Relaxed structures: R3m GeTe(11-20) on C2/m HgCdO2(010)

3 cells of GeTe(11-20) on 2 of HgCdO2(010), with [1-102] along [101]; the film is strained by +1.9% and −4.9% in the plane and +0.7% along its normal. The learned potential PET-MAD placed the film on the substrate, for up to three pairs of terminations. DFT then relaxed up to 6 Å on each side of the interface, with the rest of the substrate held and the rest of the film rigid, and the same atoms of each slab alone.

The interface (26 Cd, 33 Ge, 26 Hg, 52 O and 33 Te atoms), relaxed in r2SCAN+rVV10:
170
Lattice="-4.4036 6.2609 0 -7.6338 -6.2609 0 0 0 57.6" pbc="T T F"
O -8.047 -4.351 6.71
O -5.608 -1.973 6.679
Hg -6.014 -0.029 6.675
O -6.432 1.91 6.71
O -3.993 4.288 6.679
Hg -4.399 6.232 6.675
Cd -8.218 3.108 6.861
Cd -2.2 3.108 6.861
Cd -6.825 -3.148 8.277
Cd -5.21 3.113 8.277
O -8.749 -1.962 8.42
O -2.73 -1.962 8.42
Hg -9.025 -0.014 8.414
Hg -3.006 -0.014 8.414
O -9.3 1.934 8.432
O -3.281 1.934 8.432
O -7.837 -4.301 10.091
O -5.813 -1.97 10.081
Hg -6.018 -0.005 10.098
O -6.222 1.959 10.091
Cd -8.219 3.126 10.119
Cd -2.201 3.126 10.119
O -4.198 4.291 10.081
Hg -4.403 6.256 10.098
Cd -6.826 -3.13 11.814
O -8.831 -1.982 11.814
O -2.813 -1.982 11.814
Hg -9.028 0 11.814
Hg -3.009 0 11.814
O -9.225 1.982 11.814
O -3.206 1.982 11.814
Cd -5.211 3.13 11.814
O -7.831 -4.279 13.545
Cd -3.817 -3.13 13.545
O -5.822 -1.982 13.545
Hg -6.019 0 13.545
Hg 0 0 13.545
O -6.215 1.982 13.545
Cd -2.202 3.13 13.545
O -4.207 4.279 13.545
Cd -6.826 -3.13 15.277
O -8.831 -1.982 15.277
O -2.813 -1.982 15.277
Hg -9.028 0 15.277
Hg -3.009 0 15.277
O -9.225 1.982 15.277
O -3.206 1.982 15.277
Cd -5.211 3.13 15.277
O -7.831 -4.279 17.009
Cd -3.817 -3.13 17.009
O -5.822 -1.982 17.009
Hg -6.019 0 17.009
Hg 0 0 17.009
O -6.215 1.982 17.009
Cd -2.202 3.13 17.009
O -4.207 4.279 17.009
Cd -6.826 -3.13 18.74
O -8.831 -1.982 18.74
O -2.813 -1.982 18.74
Hg -9.028 0 18.74
Hg -3.009 0 18.74
O -9.225 1.982 18.74
O -3.206 1.982 18.74
Cd -5.211 3.13 18.74
O -7.831 -4.279 20.472
Cd -3.817 -3.13 20.472
O -5.822 -1.982 20.472
Hg -6.019 0 20.472
Hg 0 0 20.472
O -6.215 1.982 20.472
Cd -2.202 3.13 20.472
O -4.207 4.279 20.472
Cd -6.826 -3.13 22.204
O -8.831 -1.982 22.204
O -2.813 -1.982 22.204
Hg -9.028 0 22.204
Hg -3.009 0 22.204
O -9.225 1.982 22.204
O -3.206 1.982 22.204
Cd -5.211 3.13 22.204
O -7.858 -4.324 23.849
Cd -3.802 -3.088 23.926
Cd -2.219 3.114 23.898
O -4.241 4.237 23.949
Hg -4.434 6.218 23.917
O -5.813 -1.95 23.962
Hg -6.029 0.019 23.972
O -6.231 1.985 23.963
Cd -6.902 -3.167 25.524
O -8.857 -1.882 25.534
Hg -9.056 0.084 25.584
O -3.171 1.962 25.651
O -9.236 2.062 25.657
Cd -5.196 3.095 25.677
O -2.791 -1.994 25.773
Hg -2.938 -0.002 25.782
Hg -11.828 -0.155 27.013
O -8.021 -3.831 27.331
Cd -9.974 -2.864 27.273
O -6.205 1.672 27.344
Cd -8.16 2.999 27.336
Hg -6.087 -0.311 27.512
O -5.83 -2.3 27.62
O -4.435 3.578 27.821
Ge -7.064 -3.201 28.693
Ge -5.088 2.294 28.884
Te -8.597 -1.192 29.577
Ge -6.775 -5.41 29.847
Te -1.874 1.082 29.954
Te -7.434 3.43 30.005
Ge -9.13 -2.834 31.749
Ge -7.895 1.482 31.901
Ge -2.484 -0.623 31.963
Te -5.153 0.087 31.955
Te -4.094 4.242 31.966
Te -6.192 -4.143 32.161
Ge -4.609 2.337 33.858
Ge -5.686 -1.625 33.983
Ge -11.177 0.132 33.978
Te -8.356 -1.013 34.112
Te -7.276 3.151 34.077
Te -1.767 1.091 34.154
Te -6.139 -4.138 36.177
Ge -8.936 -2.756 36.178
Ge -2.379 -0.669 36.178
Te -5.063 0.036 36.177
Ge -7.859 1.418 36.178
Te -3.986 4.209 36.177
Ge -5.657 -1.712 38.281
Te -8.341 -1.008 38.28
Ge -11.138 0.375 38.281
Te -1.784 1.079 38.28
Ge -4.58 2.462 38.281
Te -7.265 3.166 38.28
Te -6.139 -4.138 40.383
Ge -8.936 -2.756 40.383
Ge -2.379 -0.669 40.383
Te -5.063 0.036 40.383
Ge -7.859 1.418 40.383
Te -3.986 4.209 40.383
Ge -5.657 -1.712 42.486
Te -8.341 -1.008 42.486
Ge -11.138 0.375 42.486
Te -1.784 1.079 42.486
Ge -4.58 2.462 42.486
Te -7.265 3.166 42.486
Te -6.139 -4.138 44.589
Ge -8.936 -2.756 44.589
Ge -2.379 -0.669 44.589
Te -5.063 0.036 44.589
Ge -7.859 1.418 44.589
Te -3.986 4.209 44.589
Ge -5.737 -1.755 46.583
Ge -11.217 0.332 46.583
Ge -4.66 2.419 46.583
Te -8.339 -1.056 46.689
Te -1.782 1.031 46.689
Te -7.262 3.118 46.689
Te -6.126 -4.188 48.794
Te -5.049 -0.014 48.794
Te -3.973 4.16 48.794
Ge -8.938 -2.964 49.021
Ge -2.381 -0.877 49.021
Ge -7.861 1.21 49.021
Ge -5.79 -1.948 50.616
Ge -11.271 0.139 50.616
Ge -4.713 2.226 50.616
Te -8.323 -1.09 50.928
Te -1.766 0.997 50.928
Te -7.247 3.084 50.928

The strained slab of R3m GeTe(11-20) alone (33 Ge and 33 Te atoms), relaxed in r2SCAN+rVV10:
66
Lattice="-4.4036 6.2609 0 -7.6338 -6.2609 0 0 0 34.56" pbc="T T F"
Te -8.317 -1.154 6.739
Te -1.76 0.934 6.738
Te -7.241 3.02 6.739
Ge -5.802 -1.956 7.003
Ge -11.283 0.132 7.003
Ge -4.726 2.218 7.003
Ge -8.95 -3.002 8.655
Ge -2.394 -0.915 8.655
Ge -7.874 1.171 8.655
Te -6.12 -4.201 8.843
Te -5.044 -0.026 8.842
Te -3.967 4.148 8.842
Te -8.351 -1.093 10.955
Te -1.794 0.994 10.955
Te -7.274 3.08 10.955
Ge -5.753 -1.739 11.069
Ge -11.234 0.347 11.069
Ge -4.677 2.434 11.068
Te -6.144 -4.149 13.078
Ge -8.941 -2.766 13.078
Ge -2.384 -0.679 13.078
Te -5.068 0.025 13.078
Ge -7.864 1.408 13.078
Te -3.991 4.199 13.078
Ge -5.662 -1.723 15.181
Te -8.346 -1.019 15.181
Ge -11.142 0.364 15.181
Te -1.789 1.068 15.181
Ge -4.585 2.451 15.181
Te -7.269 3.155 15.181
Te -6.144 -4.149 17.284
Ge -8.941 -2.766 17.284
Ge -2.384 -0.679 17.284
Te -5.068 0.025 17.284
Ge -7.864 1.408 17.284
Te -3.991 4.199 17.284
Ge -5.662 -1.723 19.387
Te -8.346 -1.019 19.387
Ge -11.142 0.364 19.387
Te -1.789 1.068 19.387
Ge -4.585 2.451 19.387
Te -7.269 3.155 19.387
Te -6.144 -4.149 21.49
Ge -8.941 -2.766 21.49
Ge -2.384 -0.679 21.49
Te -5.068 0.025 21.49
Ge -7.864 1.408 21.49
Te -3.991 4.199 21.49
Ge -5.742 -1.765 23.484
Ge -11.222 0.322 23.484
Ge -4.665 2.409 23.484
Te -8.344 -1.067 23.589
Te -1.787 1.02 23.589
Te -7.267 3.107 23.589
Te -6.131 -4.198 25.695
Te -5.054 -0.024 25.695
Te -3.977 4.149 25.695
Ge -8.943 -2.975 25.921
Ge -2.386 -0.888 25.921
Ge -7.866 1.199 25.921
Ge -5.795 -1.959 27.516
Ge -11.275 0.128 27.516
Ge -4.718 2.215 27.516
Te -8.328 -1.101 27.829
Te -1.771 0.986 27.829
Te -7.252 3.073 27.829
